Relaxed point defects in YTm2SiO5N (Cc)

Each is one defect in a periodic cell, named by the atoms that it adds and removes. Nearby atoms may have rearranged, and its site needn't be the most stable one. Unless it was free, the lattice is the bulk crystal's, which may come from another functional.

One interstitial Cu atom (CuN8O40Si8Tm16Y8, charge +1), loosely relaxed in r2SCAN:
81
Lattice="-8.6833 0 5.1516 8.7577 0 5.4271 0 10.9308 0" pbc="T T T"
Si 0.033 7.571 0.403
O -0.021 5.966 0.873
O -1.349 8.217 1.092
N 1.304 8.283 1.228
O 0.031 3.224 1.4
O -1.395 0.088 1.461
O 1.4 0.216 1.463
Y 0.028 9.768 2.633
Tm -2.613 1.219 2.785
Tm -1.745 6.639 2.831
Tm 1.67 6.598 2.804
Tm 2.636 1.159 2.903
Si -4.344 8.853 2.956
Si 0.079 3.369 3.059
Si 4.251 8.806 3.074
O -4.338 10.458 3.416
O 0 4.97 3.52
O -5.745 8.245 3.631
O 4.137 10.399 3.557
O -1.288 2.714 3.762
N -3.071 8.122 3.77
O 2.97 8.104 3.832
N 1.349 2.652 3.889
N 5.627 8.159 3.866
O -4.315 2.276 3.971
O -2.927 5.259 4.013
O -5.751 5.413 3.971
O 0.007 7.703 4.01
O 4.427 2.253 4.09
O 2.967 5.368 4.109
O 1.382 10.74 4.102
O -1.399 10.877 4.103
O 5.793 5.286 4.152
Y -8.662 1.196 5.152
Y -4.325 6.617 5.174
Y 0.043 1.157 5.267
Tm -6.958 4.295 5.331
Y 4.373 6.617 5.316
Tm -2.661 9.741 5.334
Tm -6.074 9.785 5.435
Tm -1.68 4.321 5.455
Tm 1.758 4.273 5.468
Tm 2.684 9.804 5.49
Si -4.26 2.088 5.625
Tm 7.031 4.349 5.623
Si 0.077 7.554 5.665
Tm 6.104 9.79 5.663
Si 4.487 2.103 5.754
O -4.341 0.483 6.064
O 4.427 0.493 6.185
O 0.054 5.953 6.163
O -5.612 2.766 6.335
O -1.336 8.14 6.309
N -2.951 2.785 6.423
O 3.119 2.763 6.455
N 1.361 8.285 6.473
N 5.767 2.813 6.573
O -5.728 5.545 6.622
O -4.435 8.63 6.573
O 1.525 0.243 6.728
O 0.053 3.207 6.69
O -2.914 5.651 6.654
O 4.379 8.689 6.725
O 3 5.548 6.754
O 5.796 5.689 6.793
O -1.383 10.866 6.808
Y -4.309 4.326 7.821
Y 0.364 9.767 7.935
Y 4.43 4.326 7.955
Tm -2.539 1.333 8.063
Tm -1.67 6.591 8.088
Tm 1.748 6.62 8.089
Cu -2.175 9.542 8.066
Tm 2.732 1.225 8.202
Si 0.132 3.402 8.339
O 0.046 5.007 8.783
O -1.234 2.758 9.057
N 1.413 2.7 9.156
O 0.056 7.728 9.32
O 1.531 10.818 9.407
O -1.333 10.882 9.412

One interstitial Cu atom (CuN8O40Si8Tm16Y8, charge +3), relaxed in r2SCAN:
81
Lattice="-8.6833 0 5.1516 8.7577 0 5.4271 0 10.9308 0" pbc="T T T"
Si 0.02 7.559 0.445
O 0.006 5.955 0.91
O -1.377 8.132 1.136
N 1.283 8.294 1.278
O 1.405 0.355 1.376
O 0.068 3.26 1.441
O -1.548 10.802 1.557
Y -4.379 4.322 2.642
Y -0.024 9.685 2.695
Y 4.421 4.333 2.758
Tm -2.618 1.125 2.924
Tm -1.746 6.602 2.889
Tm 1.714 6.621 2.895
Tm 2.668 1.134 2.989
Si -4.322 8.853 2.987
Si 0.121 3.375 3.109
Si 4.38 8.812 3.125
O -4.35 10.481 3.347
O 4.323 10.424 3.539
O 0.031 4.967 3.599
O -5.735 8.301 3.705
O -1.238 2.68 3.802
N -3.059 8.127 3.821
O 3.016 8.164 3.837
O -4.255 2.251 3.943
N 1.42 2.662 3.907
N 5.657 8.093 3.938
O -5.708 5.481 4.024
O 1.414 10.708 4.049
O 4.44 2.252 4.069
O -2.914 5.242 4.088
O -0.017 7.7 4.093
O -1.375 10.817 4.142
O 5.833 5.247 4.204
O 2.999 5.394 4.169
Cu -6.819 1.498 5.08
Y 0.058 1.15 5.271
Y -4.27 6.623 5.26
Tm -7.011 4.467 5.354
Y 4.407 6.588 5.379
Tm -6.067 9.678 5.45
Tm -1.658 4.333 5.527
Tm 1.806 4.273 5.512
Tm -2.602 9.698 5.469
Tm 2.615 9.696 5.516
Si -4.21 2.075 5.589
Tm 6.028 9.617 5.571
Y 8.034 1.308 5.693
Si 4.595 2.042 5.707
Tm 7.08 4.382 5.653
Si 0.049 7.552 5.755
O -4.283 0.476 6.045
O 4.289 0.46 6.149
O -5.719 2.654 6.146
O 0.003 5.958 6.254
N 6.055 2.51 6.42
N -3.031 2.831 6.48
O 3.332 2.827 6.477
O -1.315 8.213 6.461
N 1.32 8.289 6.558
O -4.368 8.663 6.616
O -1.337 0.067 6.75
O 1.451 0.173 6.736
O 0.149 3.18 6.731
O -5.727 5.523 6.685
O -2.894 5.66 6.721
O 2.986 5.544 6.826
O 4.347 8.628 6.764
O 5.801 5.569 6.863
Tm 2.875 1.098 7.929
Tm -2.622 1.134 8.028
Y 0.059 9.819 7.96
Tm 1.765 6.695 8.122
Tm -1.684 6.65 8.157
Si 0.204 3.307 8.373
O 0.165 4.879 8.925
O -1.138 2.632 9.039
N 1.679 2.74 9.111
O 1.532 0.076 9.436
O 0.054 7.72 9.369
O -1.454 10.825 9.424

One interstitial Cu atom (CuN8O40Si8Tm16Y8, charge -1), relaxed in r2SCAN:
81
Lattice="-8.6833 0 5.1516 8.7577 0 5.4271 0 10.9308 0" pbc="T T T"
Si 0.051 7.606 0.481
O -0.059 6.012 0.972
O -1.332 8.309 1.087
O -1.483 0.158 1.346
N 1.338 8.287 1.337
O 1.332 0.28 1.449
O 0.049 3.269 1.394
Y -0.164 9.837 2.54
Tm -2.654 1.257 2.72
Tm -1.746 6.677 2.803
Tm 2.728 1.017 2.885
Tm 1.649 6.437 2.947
Si -4.296 8.883 2.946
Cu 2.394 9.004 2.926
Si 4.515 9.135 2.887
Si 0.116 3.311 3.056
O -4.347 10.497 3.357
O 4.903 10.686 3.428
O 0.083 4.895 3.612
O -1.291 2.731 3.724
O -5.638 8.219 3.696
N -2.981 8.194 3.714
N 1.378 2.545 3.847
O -4.331 2.309 3.926
N 5.534 8.172 3.867
O -1.377 0.029 3.993
O -2.901 5.3 4
O -5.707 5.428 3.999
O 4.44 2.315 4.058
O 3.029 5.148 4.096
O 5.831 5.293 4.135
O -0.117 7.693 4.082
O 1.396 10.59 4.079
O 2.543 7.693 4.427
Y 0.106 1.133 5.227
Y -4.269 6.675 5.187
Tm -6.919 4.306 5.335
Y 4.328 6.613 5.25
Tm -2.521 9.77 5.331
Tm -1.656 4.347 5.444
Tm 6.044 9.874 5.404
Tm 1.761 4.225 5.481
Tm -6.011 9.812 5.454
Si -4.271 2.119 5.582
Tm 7.031 4.377 5.628
Tm 2.595 9.581 5.618
Si 4.473 2.13 5.704
Si 0.051 7.554 5.73
O -4.4 0.514 5.979
O 4.413 0.518 6.125
O 0.015 5.951 6.183
O -5.616 2.778 6.319
O 3.099 2.746 6.44
N -2.959 2.814 6.359
O -1.32 8.229 6.415
O -4.048 8.7 6.384
N 5.732 2.86 6.549
O -5.705 5.576 6.639
O -2.871 5.688 6.646
O -1.303 0.098 6.659
O 1.48 0.197 6.729
O 0.05 3.224 6.713
N 1.242 8.283 6.679
O 4.381 8.704 6.724
O 2.94 5.539 6.768
O 5.773 5.715 6.786
Y -4.249 4.295 7.786
Y 4.416 4.35 7.946
Y 0.094 9.819 7.938
Tm -2.42 1.313 8.001
Tm -1.738 6.718 8.126
Tm 1.745 6.654 8.148
Tm 2.717 1.155 8.164
Si 0.169 3.43 8.361
O 0.125 5.024 8.848
N 1.458 2.699 9.139
O -1.194 2.808 9.095
O -1.228 10.926 9.343
O 0.073 7.739 9.409
O 1.534 10.765 9.397
Y 0.132 1.222 10.539

One interstitial Cu atom (CuN8O40Si8Tm16Y8, charge -3), loosely relaxed in r2SCAN:
81
Lattice="-8.6833 0 5.1516 8.7577 0 5.4271 0 10.9308 0" pbc="T T T"
Si -0.007 7.6 0.488
O -0.157 6.017 1.014
O -1.376 8.324 1.097
O -1.497 0.162 1.332
O -0.2 3.007 1.283
N 1.292 8.27 1.316
O 1.352 0.254 1.428
Y -0.173 9.84 2.543
Tm -2.327 1.587 2.68
Tm -1.763 6.677 2.828
Tm 2.734 0.999 2.884
Si 0.484 3.561 2.91
Tm 1.613 6.268 2.925
Si -4.34 8.849 2.946
Cu 2.383 8.876 2.888
Si 4.496 9.127 2.868
O -4.48 10.423 3.413
O 4.884 10.687 3.352
O -1.058 2.898 3.724
O -5.65 8.124 3.701
N -2.987 8.214 3.696
O -4.212 2.277 3.872
N 1.496 2.523 3.893
N 5.503 8.18 3.875
O -1.373 0.098 3.97
O 4.458 2.307 4.027
O 0.135 5.001 4.049
O -2.913 5.287 3.994
O -5.753 5.375 4.033
O 3.094 5.116 4.118
O 5.841 5.293 4.113
O -0.167 7.729 4.144
O 1.376 10.585 4.062
O 2.511 7.636 4.435
Y 0.134 1.201 5.181
Y 4.318 6.602 5.243
Y -4.287 6.659 5.17
Tm -2.572 9.857 5.281
Tm -1.579 4.39 5.443
Tm -6.024 9.783 5.429
Tm 6.007 9.887 5.413
Si -4.204 2.106 5.536
Tm 1.783 4.198 5.478
Tm -6.979 4.267 5.509
Tm 7.026 4.351 5.616
Tm 2.577 9.565 5.577
Si 4.422 2.099 5.673
Si 0.014 7.611 5.79
O -4.352 0.5 5.926
O 4.329 0.469 5.996
O -5.552 2.751 6.275
N -2.907 2.81 6.324
O -0.093 6.077 6.439
O -1.339 8.349 6.449
O -4.045 8.708 6.365
O 3.074 2.697 6.461
N 5.647 2.885 6.495
O -1.305 0.149 6.624
O -5.617 5.664 6.621
O -2.875 5.704 6.632
O 1.48 0.206 6.71
O 0.089 3.268 6.745
N 1.249 8.307 6.706
O 4.351 8.691 6.724
O 2.912 5.543 6.784
O 5.749 5.708 6.8
Y -4.258 4.296 7.754
Y 0.067 9.845 7.891
Tm -2.425 1.323 7.981
Y 4.359 4.355 7.957
Tm -1.752 6.727 8.109
Tm 2.763 1.102 8.157
Tm 1.685 6.608 8.174
Si 0.212 3.404 8.399
O 0.135 4.972 8.956
N 1.497 2.646 9.15
O -1.177 2.772 9.073
O -1.268 10.899 9.323
O 0.021 7.713 9.419
O 1.521 10.705 9.367
Y 0.136 1.189 10.503

One interstitial Cu atom (CuN8O40Si8Tm16Y8, charge -2, atomic moments summing to 0.7 μB), loosely relaxed in r2SCAN:
81
Lattice="-8.6833 0 5.1516 8.7577 0 5.4271 0 10.9308 0" pbc="T T T"
Si 0.031 7.602 0.482
O -0.087 6.006 0.979
O -1.349 8.304 1.086
O -1.498 0.147 1.349
O -0.091 3.173 1.34
N 1.32 8.278 1.331
O 1.332 0.274 1.451
Y -0.168 9.825 2.547
Tm -2.574 1.334 2.734
Tm -1.738 6.654 2.818
Tm 2.722 1.02 2.892
Tm 1.637 6.335 2.911
Si -4.281 8.893 2.936
Cu 2.393 8.938 2.92
Si 4.512 9.126 2.88
Si 0.235 3.417 2.987
O -4.334 10.509 3.327
O 4.906 10.682 3.386
O -1.197 2.756 3.701
O -0.02 4.946 3.731
O -5.618 8.221 3.696
N -2.957 8.212 3.7
O -4.312 2.307 3.916
N 1.41 2.557 3.866
N 5.537 8.169 3.862
O -1.364 0.036 3.997
O 4.446 2.315 4.044
O -2.925 5.29 3.995
O -5.739 5.423 4.029
O 3.049 5.127 4.115
O 5.829 5.291 4.127
O -0.119 7.71 4.097
O 1.394 10.593 4.075
O 2.53 7.656 4.435
Y 0.112 1.163 5.204
Y 4.325 6.607 5.244
Y -4.259 6.68 5.174
Tm -2.52 9.787 5.328
Tm -1.63 4.347 5.421
Tm 6.03 9.875 5.4
Tm 1.76 4.223 5.49
Tm -6.941 4.317 5.481
Tm -6.02 9.796 5.462
Si -4.258 2.111 5.572
Tm 7.01 4.352 5.631
Tm 2.592 9.576 5.601
Si 4.441 2.113 5.69
Si 0.06 7.57 5.742
O -4.399 0.504 5.949
O 4.362 0.49 6.045
O 0.009 5.983 6.242
O -5.592 2.769 6.327
N -2.942 2.802 6.342
O 3.072 2.727 6.438
O -1.31 8.258 6.425
O -4.046 8.708 6.374
N 5.683 2.85 6.545
O -5.596 5.679 6.629
O -2.838 5.683 6.633
O -1.299 0.115 6.654
O 1.478 0.202 6.727
O 0.058 3.235 6.73
N 1.252 8.293 6.695
O 4.382 8.699 6.717
O 2.931 5.541 6.782
O 5.762 5.704 6.796
Y -4.252 4.305 7.773
Y 0.092 9.828 7.925
Tm -2.418 1.32 7.997
Y 4.383 4.35 7.963
Tm -1.723 6.701 8.118
Tm 2.716 1.153 8.17
Tm 1.735 6.642 8.169
Si 0.179 3.435 8.383
O 0.1 5.029 8.857
O -1.193 2.801 9.095
N 1.464 2.7 9.161
O -1.233 10.922 9.342
O 0.065 7.737 9.412
O 1.54 10.75 9.395
Y 0.13 1.224 10.54

One interstitial Cu atom (CuN8O40Si8Tm16Y8, atomic moments summing to 0.8 μB), loosely relaxed in r2SCAN:
81
Lattice="-8.6833 0 5.1516 8.7577 0 5.4271 0 10.9308 0" pbc="T T T"
Si 0.011 7.569 0.403
O -0.046 5.967 0.875
O -1.366 8.218 1.101
N 1.275 8.283 1.229
O -1.395 0.097 1.424
O 1.397 0.211 1.445
O 0.03 3.231 1.386
Y 0.004 9.775 2.628
Tm -2.614 1.208 2.77
Tm -1.755 6.648 2.841
Tm 1.683 6.617 2.808
Tm 2.641 1.139 2.894
Si 0.093 3.382 3.044
Si -4.325 8.86 2.99
Si 4.286 8.822 3.066
O -4.355 10.465 3.444
O 0.002 4.979 3.523
O 4.028 10.382 3.647
O -5.723 8.225 3.655
O -1.267 2.716 3.751
N 1.391 2.685 3.845
N -3.053 8.138 3.814
O 2.98 8.09 3.817
N 5.596 8.085 3.949
O -4.307 2.275 3.963
O -2.934 5.262 4.014
O -5.756 5.416 3.976
O -0.009 7.705 4.036
O 4.445 2.229 4.085
O 2.963 5.364 4.115
O 1.36 10.73 4.082
O -1.42 10.877 4.077
O 5.781 5.243 4.154
Y 0.072 1.183 5.221
Y -4.337 6.629 5.188
Tm -6.968 4.29 5.322
Y 4.359 6.613 5.312
Tm -6.087 9.764 5.428
Tm -2.648 9.793 5.444
Tm -1.686 4.332 5.46
Tm 1.761 4.265 5.466
Tm 2.694 9.788 5.467
Si -4.266 2.108 5.619
Tm 7.031 4.339 5.622
Tm 6.091 9.772 5.642
Si 4.505 2.105 5.744
Si 0.077 7.57 5.691
O -4.332 0.507 6.091
O 4.471 0.506 6.224
O 0.002 5.975 6.188
O -5.631 2.762 6.315
N -2.97 2.815 6.417
O 3.129 2.763 6.435
O -1.29 8.226 6.392
N 1.388 8.271 6.474
N 5.767 2.829 6.581
O -5.746 5.531 6.625
O -4.521 8.575 6.567
O -1.159 0.15 6.706
O 1.594 0.244 6.695
O 0.057 3.237 6.68
O -2.92 5.67 6.661
O 2.976 5.538 6.768
O 5.789 5.692 6.796
O 4.389 8.698 6.76
Y -4.317 4.307 7.822
Y 0.335 9.814 7.867
Tm -2.535 1.232 7.976
Y 4.425 4.324 7.955
Tm -1.685 6.584 8.122
Tm 1.745 6.638 8.103
Cu -2.229 9.501 8.103
Tm 2.753 1.205 8.188
Si 0.127 3.382 8.336
O 0.028 4.982 8.808
O -1.22 2.702 9.053
N 1.429 2.693 9.135
O 0.051 7.714 9.322
O -1.304 10.812 9.364
O 1.53 10.806 9.381
Y 0.095 1.177 10.542

One interstitial Cu atom (CuN8O40Si8Tm16Y8, charge +2, atomic moments summing to 0.9 μB), loosely relaxed in r2SCAN:
81
Lattice="-8.6833 0 5.1516 8.7577 0 5.4271 0 10.9308 0" pbc="T T T"
Si 0.036 7.571 0.417
O -0.025 5.972 0.9
O -1.344 8.227 1.11
N 1.313 8.286 1.241
O -1.393 0.109 1.388
O 0.033 3.221 1.403
O 1.401 0.226 1.462
Y 0.026 9.783 2.613
Tm -2.595 1.258 2.739
Tm -1.757 6.641 2.84
Tm 1.661 6.599 2.83
Tm 2.634 1.172 2.904
Si -4.377 8.851 2.941
Si 0.084 3.376 3.063
Si 4.277 8.82 3.089
O -4.315 10.456 3.412
O 0.019 4.973 3.549
O -5.806 8.297 3.597
O 4.216 10.411 3.564
O -1.287 2.729 3.759
N -3.116 8.112 3.764
N 5.689 8.181 3.837
N 1.352 2.649 3.892
O 3.016 8.104 3.85
O -4.296 2.281 3.961
O -2.934 5.268 4.024
O -5.758 5.439 3.984
O 4.423 2.247 4.081
O 2.958 5.37 4.123
O -0.05 7.728 4.055
O 1.401 10.735 4.093
O -1.383 10.9 4.053
O 5.779 5.269 4.163
Y -8.647 1.2 5.14
Y -4.321 6.618 5.205
Tm -2.717 9.804 5.21
Y 0.056 1.155 5.262
Tm -6.961 4.304 5.34
Y 4.361 6.594 5.331
Tm -1.691 4.313 5.455
Tm 1.753 4.265 5.471
Tm -6.063 9.79 5.456
Tm 2.676 9.805 5.492
Si -4.255 2.095 5.616
Tm 7.032 4.35 5.633
Si 4.48 2.112 5.745
Si 0.018 7.589 5.706
Tm 6.086 9.765 5.679
O -4.333 0.485 6.05
O 4.434 0.503 6.193
O -0.036 5.997 6.228
O -5.607 2.77 6.326
N -2.945 2.769 6.431
O 3.114 2.769 6.445
O -1.416 8.191 6.388
N 1.333 8.293 6.476
N 5.754 2.831 6.565
O -5.747 5.558 6.64
O -4.376 8.677 6.592
O 1.546 0.251 6.735
O 0.05 3.211 6.692
O -2.933 5.632 6.667
O 4.36 8.68 6.709
O 2.985 5.553 6.759
O 5.794 5.692 6.797
O -1.385 10.838 6.772
Y -4.334 4.318 7.827
Cu -2.034 9.437 7.926
Tm -2.573 1.309 8.037
Y 4.425 4.34 7.966
Y 0.498 9.76 7.984
Tm -1.647 6.499 8.098
Tm 1.736 6.613 8.098
Tm 2.757 1.252 8.197
Si 0.127 3.373 8.345
O 0.004 4.969 8.819
O -1.22 2.671 9.062
N 1.425 2.705 9.159
O 0.056 7.715 9.332
O -1.369 10.696 9.305
O 1.567 10.859 9.437
